Relaxed surfaces of Fe3Au3Cu2 (P4/mmm)

Miller indices refer to the conventional cell with roughly a = 2.9 Å, c = 13.5 Å. A slab's termination, or an adsorbate's site, needn't be the most stable one. Unless it was free, the lattice is the bulk crystal's, which may come from another functional.

A (001) slab (12 Au, 8 Cu and 12 Fe atoms), relaxed in r2SCAN:
32
Lattice="2.9758 0 0 0 5.9516 0 0 0 39.4916" pbc="T T F"
Au 0 0 7.4
Cu 1.488 1.676 8.717
Cu 1.488 4.276 8.717
Au 0 0 10.346
Au 0 2.976 10.455
Fe 1.488 1.422 12.098
Fe 1.488 4.53 12.098
Fe 0 2.976 13.402
Fe 0 0 13.451
Fe 1.488 1.563 14.762
Fe 1.488 4.389 14.762
Au 0 0 16.359
Au 0 2.976 16.548
Cu 1.488 1.357 18.114
Cu 1.488 4.595 18.114
Au 0 2.976 19.615
Au 0 0 19.876
Cu 1.488 1.619 21.377
Cu 1.488 4.333 21.377
Au 0 0 22.943
Au 0 2.976 23.132
Fe 1.488 1.413 24.73
Fe 1.488 4.538 24.73
Fe 0 2.976 26.04
Fe 0 0 26.089
Fe 1.488 1.554 27.394
Fe 1.488 4.398 27.394
Au 0 0 29.036
Au 0 2.976 29.145
Cu 1.488 1.3 30.774
Cu 1.488 4.652 30.774
Au 0 2.976 32.091

A (001) slab (6 Au, 4 Cu and 6 Fe atoms, net moment 0.1 μB), relaxed in r2SCAN with the first 10 atoms held:
16
Lattice="2.9758 0 0 0 2.9758 0 0 0 37.8554" pbc="T T F"
Fe 1.488 1.488 12.094
Fe 0 0 13.428
Fe 1.488 1.488 14.762
Au 0 0 16.449
Cu 1.488 1.488 18.11
Au 0 0 19.746
Cu 1.488 1.488 21.382
Au 0 0 23.043
Fe 1.488 1.488 24.729
Fe 0 0 26.064
Au 0 0 7.142
Cu 1.488 1.488 8.729
Au 0 0 10.419
Fe 1.488 1.488 27.387
Au 0 0 29.09
Cu 1.488 1.488 30.628
